Relaxed point defects in ZnSnRb2Se4 (I-4)

Each is one defect in a periodic cell, named by the atoms that it adds and removes. Nearby atoms may have rearranged, and its site needn't be the most stable one. Unless it was free, the lattice is the bulk crystal's, which may come from another functional.

Sn in place of one Zn atom (Rb12Se24Sn7Zn5, charge +1, atomic moments summing to 0.6 μB), relaxed in r2SCAN:
48
Lattice="-7.6469 0 8.8136 -7.6469 0 -8.8136 -3.8234 -11.4703 -4.4068" pbc="T T T"
Se -9.643 -6.423 -9.806
Rb -11.498 -11.467 -8.927
Zn -7.74 -7.632 -8.835
Se -8.902 -9.613 -7.995
Se -8.772 -1.827 -7.716
Sn -7.749 -11.423 -6.656
Rb -11.404 -7.643 -6.631
Sn -7.539 -3.826 -6.591
Se -13.299 -10.313 -5.497
Se -9.468 -4.99 -5.418
Se -5.664 -2.603 -5.381
Se -6.159 -10.095 -5.16
Rb -15.312 -7.712 -4.721
Zn -11.445 -3.908 -4.399
Rb -7.779 -7.483 -3.87
Se -12.641 -5.884 -3.614
Se -10.257 -1.911 -3.609
Se -5.005 -5.663 -3.488
Se -10.328 -9.578 -3.419
Se -17.975 -9.486 -3.405
Rb -15.167 -3.868 -2.277
Sn -11.349 -0.072 -2.261
Rb -7.698 -11.464 -2.169
Rb -15.244 -11.393 -2.208
Sn -11.531 -7.676 -2.204
Sn -3.928 -7.55 -2.184
Rb -7.714 -3.792 -2.138
Se -5.787 -8.808 -0.977
Se -5.707 -1.234 -1.002
Se -13.396 -8.786 -0.881
Se -9.657 -6.501 -0.929
Se -12.978 -1.354 -0.753
Zn -7.609 -0.036 -0.073
Zn -7.757 -7.721 0.05
Rb -3.813 -3.799 0.22
Rb -11.342 -3.96 0.535
Se -14.167 -5.645 0.787
Se -6.524 -5.775 0.94
Se -8.898 -9.683 1.043
Se -8.78 -1.928 0.977
Rb -11.635 -7.65 2.215
Sn -7.625 -3.855 2.205
Se -5.692 -2.716 3.398
Se -9.517 -4.967 3.513
Rb -7.617 -0.014 3.917
Sn -11.467 -11.434 4.016
Zn -11.375 -3.707 4.512
Se -10.183 -1.759 5.427

One Rb vacancy (Rb29Se60Sn15Zn15, charge -1), relaxed in r2SCAN:
119
Lattice="15.2938 7.6469 0 -7.6469 15.2938 0 3.8234 11.4703 13.2204" pbc="T T T"
Zn -0.023 7.648 0.018
Zn 7.666 7.653 0.029
Rb -3.837 11.483 0.031
Rb 11.49 11.454 0.02
Zn -7.644 15.292 0.001
Zn -0.027 15.292 0.013
Zn 7.665 15.299 0.03
Se 1.148 2.027 0.756
Se 6.508 20.91 0.756
Se 1.159 9.604 0.945
Se 6.489 13.335 0.948
Se -1.179 5.721 1.012
Se 6.49 5.709 0.961
Se 8.867 9.547 1.014
Se -1.22 13.394 1.01
Se 1.153 17.229 0.954
Se 8.834 17.219 1.013
Sn 0.005 3.786 2.197
Rb 3.829 7.644 2.2
Sn -0.018 11.483 2.205
Sn 7.666 11.457 2.212
Rb 3.818 15.295 2.198
Rb 11.474 15.289 2.21
Sn -0.001 19.114 2.22
Sn 7.642 19.147 2.199
Rb 11.658 7.595 2.256
Rb -4.01 15.341 2.26
Se 1.911 4.972 3.402
Se 5.736 17.962 3.408
Se 1.892 20.298 3.449
Se 13.48 10.243 3.503
Se -1.9 10.307 3.451
Se 5.773 10.296 3.464
Se 1.873 12.644 3.463
Se 9.552 12.628 3.459
Se -1.891 17.932 3.452
Se 9.468 20.338 3.499
Rb 0.014 7.618 4.379
Rb 7.678 7.649 4.427
Zn 11.53 11.444 4.371
Zn 3.825 11.475 4.406
Rb -0.026 15.29 4.429
Rb 7.642 15.321 4.382
Zn -3.861 19.058 4.436
Zn 11.421 19.141 4.363
Zn 3.862 19.175 4.437
Se 2.653 9.524 5.348
Se 4.996 13.421 5.34
Se 12.662 13.41 5.347
Se 2.675 17.197 5.348
Se -2.672 21.038 5.341
Se 5.061 21.131 5.286
Se 10.238 24.75 5.293
Se 10.321 9.562 5.397
Se -2.67 13.379 5.389
Se 10.284 17.181 5.351
Rb 7.696 19.303 6.532
Rb 7.6 26.576 6.535
Sn 3.81 7.626 6.598
Rb -0.002 11.464 6.601
Rb 7.65 11.474 6.601
Sn 3.84 15.313 6.601
Sn 11.471 15.293 6.583
Rb 0.001 19.117 6.584
Sn 3.86 22.942 6.596
Sn 11.436 22.931 6.597
Se 9.587 14.133 7.847
Se 13.358 16.45 7.844
Se -1.92 16.461 7.785
Se 5.755 16.509 7.796
Se 1.924 21.767 7.79
Se 9.546 29.368 7.797
Se 5.689 8.806 7.856
Se 1.963 14.13 7.859
Se 9.675 21.794 8.042
Se 5.624 24.079 8.038
Rb 3.824 11.463 8.812
Zn -0.002 15.296 8.792
Zn 7.641 15.295 8.798
Zn 15.3 15.282 8.795
Rb 3.839 19.13 8.781
Rb 11.48 19.081 8.831
Zn 0.002 22.929 8.794
Zn 7.648 22.937 8.816
Rb 11.457 26.741 8.78
Rb 3.818 26.794 8.822
Se 6.473 13.345 9.73
Se 16.461 17.235 9.726
Se 14.121 21.002 9.742
Se 1.173 24.878 9.731
Se 1.178 17.235 9.756
Se 8.81 17.21 9.808
Se -1.18 20.992 9.758
Se 6.479 20.997 9.805
Se 8.816 24.88 9.801
Se 6.482 28.666 9.811
Rb 3.835 15.304 10.992
Rb 11.469 15.292 11.01
Sn -0.001 19.114 11.013
Sn 7.645 19.108 11.044
Sn 15.293 19.114 10.995
Rb 11.485 22.926 11.03
Rb 3.808 22.951 11.025
Sn -0.001 26.758 10.991
Sn 7.648 26.765 11.042
Rb 11.46 30.569 10.988
Se 13.396 17.944 12.225
Se 17.18 20.286 12.229
Se -1.885 25.586 12.228
Se 1.891 27.936 12.22
Se 5.752 17.942 12.295
Se 1.872 20.301 12.267
Se 9.531 20.277 12.303
Se 5.757 25.6 12.299
Se 13.418 25.582 12.274
Se 9.54 27.934 12.294
Rb 7.68 15.308 13.21
Rb 7.645 22.941 13.199
Rb 7.613 30.568 13.202
